Relaxed structures from a DFT study of these cases:
- (cyclopentadienyl)tris(dimethylamido)hafnium adsorbed on a full inhibitor layer of 1,3-dimethylimidazol-2-ylidene (bound by IMe → C5H7N2* + ½ H2; 3.8 per nm²) on bare Ru(0001)
- the reaction HfCp(NMe2)3 → C11H22HfN3* + H* (by C-H scission; HfCp(NMe2)3 = (cyclopentadienyl)tris(dimethylamido)hafnium) at a full inhibitor layer of 1,3-dimethylimidazol-2-ylidene (bound by IMe → C5H7N2* + ½ H2; 3.8 per nm²) on bare Ru(0001)
- the reaction HfCp(NMe2)3 → Hf(C5H5)(NMe2)2* + NMe2* (HfCp(NMe2)3 = (cyclopentadienyl)tris(dimethylamido)hafnium) at a full inhibitor layer of 1,3-dimethylimidazol-2-ylidene (bound by IMe → C5H7N2* + ½ H2; 3.8 per nm²) on bare Ru(0001)
- (cyclopentadienyl)tris(dimethylamido)hafnium adsorbed on a full inhibitor layer of 1,3-dimethylimidazol-2-ylidene (bound by IMe → C5H7N2* + ½ H2; 3.8 per nm²), less one molecule per cell, on bare Ru(0001)
- the reaction HfCp(NMe2)3 → C11H22HfN3* + H* (by C-H scission; HfCp(NMe2)3 = (cyclopentadienyl)tris(dimethylamido)hafnium) at a full inhibitor layer of 1,3-dimethylimidazol-2-ylidene (bound by IMe → C5H7N2* + ½ H2; 3.8 per nm²), less one molecule per cell, on bare Ru(0001)
- the reaction HfCp(NMe2)3 → Hf(C5H5)(NMe2)2* + NMe2* (HfCp(NMe2)3 = (cyclopentadienyl)tris(dimethylamido)hafnium) at a full inhibitor layer of 1,3-dimethylimidazol-2-ylidene (bound by IMe → C5H7N2* + ½ H2; 3.8 per nm²), less one molecule per cell, on bare Ru(0001)

They can include metastable forms and reference structures, such as a clean host or a free molecule. Learned potentials proposed many of the starting structures, and made any amorphous part.

A slab (C36H58HfN13Ru100), relaxed in r2SCAN+rVV10 with the first 50 atoms held:
208
Lattice="13.485 0 0 -6.7425 11.6784 0 0 0 30" pbc="T T F"
Ru 0 1.557 6
Ru 2.697 1.557 6
Ru 5.394 1.557 6
Ru 8.091 1.557 6
Ru 10.788 1.557 6
Ru -1.349 3.893 6
Ru 1.348 3.893 6
Ru 4.045 3.893 6
Ru 6.742 3.893 6
Ru 9.439 3.893 6
Ru -2.697 6.229 6
Ru 0 6.229 6
Ru 2.697 6.229 6
Ru 5.394 6.229 6
Ru 8.091 6.229 6
Ru -4.046 8.564 6
Ru -1.349 8.564 6
Ru 1.348 8.564 6
Ru 4.045 8.564 6
Ru 6.742 8.564 6
Ru -5.394 10.9 6
Ru -2.697 10.9 6
Ru 0 10.9 6
Ru 2.697 10.9 6
Ru 5.394 10.9 6
Ru 1.348 0.779 8.126
Ru 4.045 0.779 8.126
Ru 6.742 0.779 8.126
Ru 9.439 0.779 8.126
Ru 12.136 0.779 8.126
Ru 0 3.114 8.126
Ru 2.697 3.114 8.126
Ru 5.394 3.114 8.126
Ru 8.091 3.114 8.126
Ru 10.788 3.114 8.126
Ru -1.349 5.45 8.126
Ru 1.348 5.45 8.126
Ru 4.045 5.45 8.126
Ru 6.742 5.45 8.126
Ru 9.439 5.45 8.126
Ru -2.697 7.786 8.126
Ru 0 7.786 8.126
Ru 2.697 7.786 8.126
Ru 5.394 7.786 8.126
Ru 8.091 7.786 8.126
Ru -4.046 10.121 8.126
Ru -1.349 10.121 8.126
Ru 1.348 10.121 8.126
Ru 4.045 10.121 8.126
Ru 6.742 10.121 8.126
Ru 8.091 1.548 10.243
Ru 10.789 1.56 10.232
Ru 1.35 3.9 10.233
Ru 4.046 3.894 10.248
Ru 6.731 3.894 10.249
Ru -2.689 6.214 10.241
Ru 0.009 6.207 10.249
Ru 2.699 6.215 10.244
Ru 5.396 6.219 10.237
Ru 4.041 8.544 10.238
Ru -4.038 8.563 10.249
Ru -1.342 8.57 10.247
Ru 6.752 8.564 10.233
Ru -5.381 10.901 10.244
Ru -2.69 10.895 10.246
Ru 5.388 10.9 10.247
Ru 5.397 1.549 10.255
Ru -0.002 1.564 10.252
Ru 2.696 1.551 10.255
Ru -1.331 3.896 10.25
Ru 9.438 3.9 10.255
Ru 8.09 6.216 10.25
Ru 1.339 8.57 10.251
Ru 0.005 10.904 10.273
Ru 2.679 10.905 10.251
Ru 12.171 0.729 12.299
Ru 1.384 0.801 12.261
Ru 4.038 0.798 12.282
Ru 9.462 0.799 12.335
Ru 2.712 3.111 12.276
Ru 5.376 3.114 12.276
Ru 8.079 3.142 12.275
Ru 10.8 3.085 12.26
Ru 1.334 5.441 12.29
Ru 6.761 5.415 12.284
Ru 2.68 7.748 12.257
Ru 8.08 7.75 12.294
Ru -2.673 7.802 12.263
Ru 0.006 7.771 12.271
Ru 5.36 7.819 12.307
Ru 4.042 10.104 12.258
Ru 6.745 10.107 12.257
Ru 6.717 0.828 12.412
Ru 4.073 5.446 12.44
Ru 9.498 5.441 12.357
Ru -1.389 5.452 12.351
Ru -4.085 10.11 12.431
Ru -1.33 10.124 12.372
Ru 1.403 10.085 12.416
Ru 0.029 3.071 12.455
N -2.644 5.501 14.094
C 12.707 0.269 14.302
C 6.4 0.807 14.45
C 9.548 0.812 14.45
H -2.6 7.642 14.374
C 8.064 7.556 14.394
C 4.956 8.114 14.38
C -4.552 9.913 14.44
C 1.953 10.126 14.425
H 6.809 11.24 14.409
C -0.041 2.667 14.47
H 10.746 3.404 14.469
C 4.289 5.704 14.458
C -1.222 10.137 14.502
H 7.94 3.148 14.64
H 0.348 5.257 14.562
H 4.086 8.758 14.564
H 3.685 0.499 14.717
H 2.77 3.45 14.694
H 8.8 6.826 14.717
H 0.519 7.753 14.694
H 10.517 1.146 14.822
H 2.184 7.193 14.827
H 7.105 7.2 14.768
H 5.133 11.471 14.831
H 8.809 1.493 14.855
H 6.305 3.743 14.878
C -2.446 6.69 14.921
H 5.795 8.61 14.875
H -0.56 9.352 14.865
H -2.217 9.923 14.896
H 2.07 1.167 14.962
N -0.418 1.476 15.044
H 4.372 2.8 15.043
C 10.691 4.369 15
N 8.35 8.829 15.049
N 4.712 6.853 15.079
N 2.546 11.187 15.055
N -0.786 11.385 15.127
C 7.07 3.094 15.31
H -1.434 6.721 15.337
C 1.424 7.819 15.308
C 2.815 0.484 15.378
C 3.604 3.484 15.407
N 1.862 9.185 15.435
N 6.611 1.733 15.457
H 9.715 4.41 15.503
N 4.091 4.836 15.513
N -4.442 10.821 15.476
N 0.263 3.447 15.567
C 0.582 4.85 15.556
H -2.016 4.367 15.775
H 1.633 5.027 15.788
H -3.145 6.717 15.77
H 7.367 3.47 16.291
H -0.041 5.351 16.312
H 1.212 7.433 16.307
H 3.111 0.814 16.374
C -0.353 1.522 16.418
H 3.25 3.164 16.39
C 4.789 6.697 16.445
C 8.084 9.07 16.377
C 2.817 10.918 16.376
C -0.837 11.604 16.483
C 2.399 9.654 16.615
C -4.968 10.324 16.648
C 6.312 1.199 16.695
C 4.411 5.426 16.721
C 0.077 2.763 16.753
H 12.881 0.665 17.02
H 7.63 8.322 17.004
H 3.264 11.655 17.022
H 5.099 7.503 17.088
H -2.336 8.701 17.107
H -1.164 10.841 17.168
H 10.597 3.239 17.543
H 9.245 5.558 17.546
H 2.439 9.044 17.502
H 6.423 1.773 17.599
H -4.975 10.901 17.556
H 0.209 3.243 17.711
H 4.354 4.885 17.651
H -0.001 8.692 17.795
H -3.517 7.78 18.038
C -2.578 8.323 18.113
H 1.493 5.867 18.16
C 10.389 3.854 18.406
C 9.639 5.059 18.421
H 2.132 4.274 18.554
N -1.525 7.481 18.631
C -0.298 8.251 18.757
H -2.744 9.2 18.759
C 1.659 5.173 18.986
H 0.529 7.635 19.125
Hf -1.449 5.533 19.197
H -0.423 9.077 19.472
N 0.427 4.849 19.667
C 9.557 5.52 19.745
H 2.396 5.628 19.668
C 10.725 3.547 19.752
H 11.294 2.687 20.076
H 9.095 6.44 20.072
H 1.08 2.961 20.376
C 10.258 4.607 20.584
C 0.671 3.913 20.749
H -0.25 3.696 21.295
H 1.393 4.317 21.473
H 10.322 4.657 21.66

A slab (C36H58HfN13Ru100, net moment 1 μB), relaxed in r2SCAN+rVV10 with the first 50 atoms held:
208
Lattice="13.485 0 0 -6.7425 11.6784 0 0 0 30" pbc="T T F"
Ru 0 1.557 6
Ru 2.697 1.557 6
Ru 5.394 1.557 6
Ru 8.091 1.557 6
Ru 10.788 1.557 6
Ru -1.349 3.893 6
Ru 1.348 3.893 6
Ru 4.045 3.893 6
Ru 6.742 3.893 6
Ru 9.439 3.893 6
Ru -2.697 6.229 6
Ru 0 6.229 6
Ru 2.697 6.229 6
Ru 5.394 6.229 6
Ru 8.091 6.229 6
Ru -4.046 8.564 6
Ru -1.349 8.564 6
Ru 1.348 8.564 6
Ru 4.045 8.564 6
Ru 6.742 8.564 6
Ru -5.394 10.9 6
Ru -2.697 10.9 6
Ru 0 10.9 6
Ru 2.697 10.9 6
Ru 5.394 10.9 6
Ru 1.348 0.779 8.126
Ru 4.045 0.779 8.126
Ru 6.742 0.779 8.126
Ru 9.439 0.779 8.126
Ru 12.136 0.779 8.126
Ru 0 3.114 8.126
Ru 2.697 3.114 8.126
Ru 5.394 3.114 8.126
Ru 8.091 3.114 8.126
Ru 10.788 3.114 8.126
Ru -1.349 5.45 8.126
Ru 1.348 5.45 8.126
Ru 4.045 5.45 8.126
Ru 6.742 5.45 8.126
Ru 9.439 5.45 8.126
Ru -2.697 7.786 8.126
Ru 0 7.786 8.126
Ru 2.697 7.786 8.126
Ru 5.394 7.786 8.126
Ru 8.091 7.786 8.126
Ru -4.046 10.121 8.126
Ru -1.349 10.121 8.126
Ru 1.348 10.121 8.126
Ru 4.045 10.121 8.126
Ru 6.742 10.121 8.126
Ru 8.088 1.546 10.248
Ru 10.79 1.56 10.232
Ru -1.333 3.899 10.25
Ru 1.351 3.9 10.23
Ru 4.046 3.895 10.246
Ru -2.689 6.214 10.244
Ru 0.007 6.207 10.246
Ru 2.7 6.216 10.245
Ru 5.397 6.219 10.236
Ru 4.041 8.544 10.237
Ru -4.039 8.562 10.248
Ru -1.343 8.569 10.246
Ru 1.339 8.57 10.249
Ru 6.753 8.563 10.234
Ru -5.383 10.902 10.243
Ru -2.69 10.897 10.243
Ru 2.679 10.905 10.249
Ru 5.387 10.901 10.247
Ru 5.397 1.549 10.258
Ru -0.004 1.564 10.252
Ru 2.695 1.551 10.252
Ru 6.734 3.893 10.254
Ru 9.437 3.899 10.256
Ru 8.09 6.216 10.253
Ru 0.006 10.908 10.273
Ru 12.169 0.732 12.306
Ru 1.384 0.801 12.259
Ru 4.035 0.797 12.281
Ru 9.461 0.797 12.33
Ru 2.714 3.111 12.271
Ru 5.376 3.116 12.278
Ru 8.081 3.14 12.28
Ru 10.798 3.086 12.259
Ru 1.329 5.442 12.286
Ru 6.764 5.414 12.29
Ru 2.679 7.748 12.256
Ru -2.674 7.8 12.264
Ru 0.004 7.768 12.269
Ru 5.359 7.823 12.306
Ru 8.078 7.754 12.297
Ru 4.042 10.104 12.257
Ru 6.745 10.11 12.257
Ru 6.71 0.826 12.438
Ru 0.031 3.075 12.444
Ru 4.079 5.449 12.442
Ru 9.495 5.436 12.361
Ru -1.386 5.453 12.36
Ru -4.082 10.114 12.424
Ru -1.334 10.119 12.358
Ru 1.403 10.087 12.413
N -2.652 5.494 14.103
C 12.702 0.294 14.319
C 9.52 0.829 14.442
H 6.864 3.41 14.45
H -2.66 7.634 14.376
C 8.043 7.595 14.401
C 4.934 8.145 14.371
C -4.542 9.942 14.43
C 1.934 10.139 14.423
H 6.784 11.242 14.429
C 6.38 0.756 14.492
C 0.017 2.675 14.451
H 10.69 3.399 14.471
C 4.298 5.726 14.457
H 4.063 8.794 14.547
C -1.226 10.074 14.479
H 1.44 4.986 14.597
H 3.734 0.51 14.69
H 2.836 3.398 14.715
H 8.77 6.861 14.738
H 0.545 7.734 14.664
H 10.479 1.172 14.833
H 8.765 1.521 14.801
H 7.078 7.254 14.771
H -0.561 9.282 14.818
H 2.127 1.195 14.942
C -2.476 6.688 14.923
H 2.211 7.213 14.886
H 5.77 8.645 14.869
H -2.217 9.85 14.877
H 5.118 11.528 14.859
N -0.379 1.499 15.046
H 4.481 2.863 15.011
C 10.709 4.361 15.01
N 8.34 8.872 15.046
N 4.683 6.89 15.078
N 2.506 11.211 15.057
N -0.786 11.304 15.134
H -1.461 6.753 15.333
C 1.418 7.831 15.318
C 2.867 0.507 15.356
C 3.681 3.491 15.407
H -0.059 5.491 15.396
N 1.827 9.207 15.438
N 6.565 1.649 15.538
C 7.01 3.022 15.469
N 0.384 3.452 15.531
C 0.801 4.826 15.478
N 4.087 4.867 15.515
N -4.405 10.85 15.462
H 9.767 4.441 15.576
H 8.07 3.111 15.72
H -1.952 4.317 15.738
H -3.168 6.693 15.782
H 6.424 3.636 16.156
H 3.175 0.835 16.349
H 1.17 7.463 16.315
C -0.262 1.553 16.416
H 3.381 3.139 16.396
H 1.37 5.057 16.38
C 4.71 6.754 16.447
C 8.081 9.128 16.373
C 2.754 10.95 16.384
C -0.838 11.469 16.496
C 2.335 9.688 16.626
C -4.938 10.37 16.638
C 0.207 2.785 16.726
C 4.34 5.481 16.727
C 6.285 1.062 16.755
H 9.931 0.01 17.034
H 12.976 0.705 17.032
H 7.58 8.411 16.998
H 7.692 6.23 17.147
H 4.987 7.571 17.092
H -1.153 10.673 17.149
H -1.091 8.161 17.23
H 10.843 1.981 17.396
H 9.507 3.109 17.483
H 2.351 9.087 17.52
H -4.943 10.958 17.54
H 6.387 1.6 17.683
H 0.399 3.258 17.674
H 4.257 4.956 17.664
H -2.797 8.256 17.661
C -1.809 7.999 18.049
C 10.195 2.514 18.106
H 0.301 6.366 18.139
C 7.954 6.046 18.179
H 7.362 3.912 18.435
N -1.764 6.632 18.52
H 9.585 1.779 18.657
Hf 10.238 5.259 18.77
C 7.743 4.823 18.875
H 8.745 8.003 18.914
H -1.554 8.712 18.85
N 10.958 3.373 18.993
C -0.427 6.285 18.962
C 8.464 6.981 19.12
H -0.39 5.255 19.33
H -0.954 2.014 19.358
H -0.08 6.944 19.773
C 11.79 2.624 19.897
C 8.169 4.983 20.205
C 8.643 6.313 20.357
H 11.198 1.933 20.517
H -1.158 3.297 20.569
H 8.173 4.219 20.969
H 9.018 6.751 21.269
